Relaxed structures: Co3Sn2

In Co3Sn2, one Sn atom in 12 (6-fold site) was replaced by Cd or Sb. All runs used one cell of 30 atoms, in which the atoms and the lattice relaxed.

Co3Sn2 (C2/m), spin-polarized, relaxed in r2SCAN:
{"group": "C2/m", "cell": {"a": 9.189, "b": 5.301, "c": 7.162, "beta": 115.32}, "sites": [["Co", "4i", 0.1089, 0.5, 0.3385], ["Co", "8j", 0.1351, 0.2558, 0.6613], ["Sn", "4i", 0.1056, 0, 0.3166], ["Sn", "4i", 0.1668, 0.5, 0.0004]]}

Co3Sn2 (started in C2/m), spin-polarized, relaxed in PBEsol (doubtful: it relaxed to a cell whose proportions differ from the given one's by over 8%):
{"group": "R-3m", "cell": {"a": 5.212, "c": 18.745}, "sites": [["Co", "18h", 0.0089, 0.5045, 0.1117], ["Sn", "6c", 0, 0, 0.1087], ["Sn", "6c", 0, 0, 0.3316]]}

Cd substituting for Sn (6-fold site) in Co3Sn2 (C2/m), 1 in 12, spin-polarized, relaxed in r2SCAN:
30
Lattice="-2.6441 1.5266 6.5002 5.2757 -3.0459 6.4934 0.0018 9.1481 0.0034" pbc="T T T"
Sn 0.021 -0.012 2.032
Co 1.302 2.325 2.188
Co -0.019 4.535 2.199
Co 1.34 6.864 2.243
Co 1.36 -0.785 4.283
Co 0.008 1.573 4.257
Co -1.294 3.8 4.294
Co 1.282 3.817 4.292
Co 2.652 6.136 4.319
Co -1.356 8.354 4.26
Sn 2.626 1.53 4.456
Sn -0.01 6.109 4.459
Sn 2.582 -1.491 6.508
Cd -0.01 0.006 6.483
Sn 0.001 2.997 6.497
Sn 2.636 4.578 6.495
Sn -2.593 7.649 6.5
Sn 2.613 1.516 8.542
Sn -0.004 6.127 8.545
Co 3.988 -0.75 8.688
Co 0.003 1.51 8.74
Co 3.915 3.812 8.685
Co 1.341 3.851 8.695
Co 2.645 6.07 8.691
Co 1.291 -0.746 8.751
Co 1.29 0.737 10.816
Co 2.613 3.084 10.789
Co 1.34 5.323 10.791
Sn 2.659 -1.535 10.954
Sn 2.631 1.53 12.992

Cd substituting for Sn (6-fold site) in Co3Sn2 (C2/m), 1 in 12, spin-polarized, relaxed in PBEsol (doubtful: it relaxed to a cell whose proportions differ from the given one's by over 8%):
30
Lattice="-2.5864 1.4932 6.2835 5.1948 -2.9992 6.2955 0.0118 9.0053 -0.006" pbc="T T T"
Sn -0.001 0.001 1.964
Co 1.279 2.266 2.097
Co 0.011 4.469 2.101
Co 1.336 6.768 2.162
Co 1.344 -0.776 4.106
Co 0.02 1.534 4.097
Co -1.307 8.221 4.091
Co -1.258 3.712 4.186
Co 1.279 3.737 4.188
Co 2.601 6.047 4.2
Sn 2.612 1.528 4.263
Sn -0.006 5.979 4.257
Sn 2.526 -1.458 6.331
Cd 0 0 6.259
Sn 0.023 2.927 6.303
Sn 2.61 4.501 6.263
Sn -2.512 7.521 6.297
Sn 2.612 1.501 8.349
Sn 0.018 5.993 8.343
Co 3.921 -0.732 8.39
Co 1.342 3.762 8.391
Co 3.883 3.765 8.386
Co 2.606 5.976 8.384
Co 1.25 -0.722 8.482
Co 0.014 1.465 8.451
Co 1.27 0.73 10.49
Co 2.61 3.03 10.478
Co 1.362 5.24 10.475
Sn 2.62 -1.513 10.558
Sn 2.613 1.495 12.553

Sb substituting for Sn (6-fold site) in Co3Sn2 (C2/m), 1 in 12, spin-polarized, relaxed in r2SCAN:
30
Lattice="-2.6559 1.5334 6.4606 5.3174 -3.07 6.4637 -0.0028 9.2019 -0.0016" pbc="T T T"
Sn -0.011 0.007 2.053
Co 1.29 2.307 2.194
Co 0.01 4.565 2.19
Co 1.359 6.921 2.171
Co 1.361 -0.786 4.272
Co -0.006 1.573 4.285
Co -1.292 3.812 4.276
Co 1.3 3.803 4.277
Co 2.651 6.171 4.264
Co -1.368 8.42 4.283
Sn 2.664 1.53 4.413
Sn 0.004 6.13 4.411
Sn 2.682 -1.548 6.46
Sb 0 0 6.462
Sn 0.001 3.093 6.468
Sn 5.292 3.051 6.469
Sn 2.659 4.599 6.457
Sn 2.672 1.538 8.518
Sn 0.001 6.119 8.516
Co 1.299 -0.75 8.628
Co 0 1.495 8.633
Co 4.017 -0.745 8.652
Co 1.366 3.841 8.653
Co 3.962 3.861 8.657
Co 2.651 6.096 8.651
Co 1.296 0.751 10.726
Co 2.671 3.105 10.739
Co 1.367 5.345 10.738
Sn 2.649 -1.53 10.871
Sn 2.662 1.529 12.919

Sb substituting for Sn (6-fold site) in Co3Sn2 (C2/m), 1 in 12, spin-polarized, relaxed in PBEsol (doubtful: it relaxed to a cell whose proportions differ from the given one's by over 8%):
30
Lattice="-2.6077 1.5055 6.2297 5.2186 -3.0129 6.2314 0.0021 9.0405 -0.0009" pbc="T T T"
Co 1.343 6.804 2.046
Sn 0.009 -0.005 2.058
Co 1.26 2.282 2.095
Co -0.001 4.471 2.085
Co -1.258 3.748 4.139
Co 1.271 3.733 4.141
Co 2.609 6.062 4.148
Co 1.324 -0.765 4.188
Co -0.009 1.542 4.178
Sn 2.614 1.489 4.184
Sn 0.02 6.033 4.183
Co -1.338 8.278 4.178
Sb 0 0 6.2
Sn 2.612 4.522 6.194
Sn 2.638 -1.523 6.255
Sn 0 3.042 6.269
Sn 5.194 3.001 6.27
Co 1.272 -0.734 8.27
Co 3.955 -0.738 8.325
Co 0 1.462 8.276
Sn 2.604 1.503 8.265
Co 1.348 3.793 8.316
Co 3.874 3.796 8.325
Sn 0.002 6.033 8.264
Co 2.619 5.984 8.324
Sn 2.589 -1.495 10.418
Co 1.275 0.737 10.379
Co 2.623 3.06 10.371
Co 1.346 5.243 10.37
Sn 2.61 1.505 12.424
